Relaxed point defects in Ba3PtZn2 (Pnma)

Each is one defect in a periodic cell, named by the atoms that it adds and removes. Nearby atoms may have rearranged, and its site needn't be the most stable one. Unless it was free, the lattice is the bulk crystal's, which may come from another functional.

One Pt vacancy (Ba36Pt11Zn24, net moment 0.4 μB), relaxed in r2SCAN:
71
Lattice="13.2265 0 0 13.2265 13.2682 0 26.453 0 13.9005" pbc="T T T"
Pt 10.542 1.106 0.312
Pt 10.53 5.527 0.335
Pt 23.756 9.953 0.335
Ba 4.907 1.106 0.859
Ba 18.124 5.529 0.863
Ba 18.124 9.95 0.863
Ba 14.208 1.106 1.467
Ba 14.227 5.54 1.558
Ba 14.227 9.94 1.558
Zn 8.313 1.106 1.844
Zn 21.529 5.517 1.879
Zn 21.529 9.962 1.879
Ba 10.753 3.306 2.466
Ba 23.959 7.74 2.475
Ba 23.979 12.173 2.466
Zn 20.408 3.309 2.604
Zn 20.44 7.74 2.608
Zn 20.408 12.17 2.604
Zn 13.782 3.38 4.35
Zn 27.026 7.74 4.369
Zn 27.009 12.099 4.35
Ba 17.275 3.261 4.516
Ba 17.342 7.74 4.506
Ba 30.502 12.219 4.516
Zn 14.616 1.106 4.867
Zn 28.121 5.536 5.09
Zn 28.121 9.943 5.09
Ba 20.97 1.106 5.345
Ba 20.791 5.508 5.398
Ba 20.791 9.971 5.398
Ba 24.694 5.541 6.117
Ba 24.694 9.938 6.117
Ba 24.704 1.106 6.153
Pt 30.346 5.459 6.638
Pt 30.346 10.02 6.638
Pt 22.511 3.337 7.312
Pt 22.523 7.74 7.292
Pt 35.738 12.142 7.312
Ba 28.078 3.34 7.784
Ba 28.178 7.74 7.792
Ba 28.078 12.139 7.784
Ba 32.095 7.74 8.528
Ba 32.158 3.411 8.594
Ba 32.158 12.068 8.594
Zn 24.755 3.325 8.825
Zn 24.794 7.74 8.809
Zn 37.981 12.154 8.825
Ba 22.328 1.106 9.438
Zn 25.857 1.106 9.54
Zn 25.885 5.532 9.533
Ba 35.594 5.556 9.455
Ba 35.594 9.924 9.455
Zn 39.112 9.947 9.533
Zn 32.493 1.106 11.323
Zn 32.514 5.545 11.347
Zn 32.514 9.935 11.347
Ba 28.99 1.106 11.415
Ba 28.98 5.527 11.429
Ba 42.206 9.953 11.429
Zn 31.425 3.324 12.079
Zn 31.407 7.74 12.066
Zn 44.652 12.156 12.079
Ba 38.711 3.328 12.331
Ba 38.711 12.151 12.331
Ba 38.724 7.74 12.351
Ba 34.809 3.324 13.072
Ba 34.805 7.74 13.094
Ba 48.036 12.155 13.072
Pt 29.177 3.32 13.568
Pt 42.391 7.74 13.577
Pt 42.403 12.159 13.568
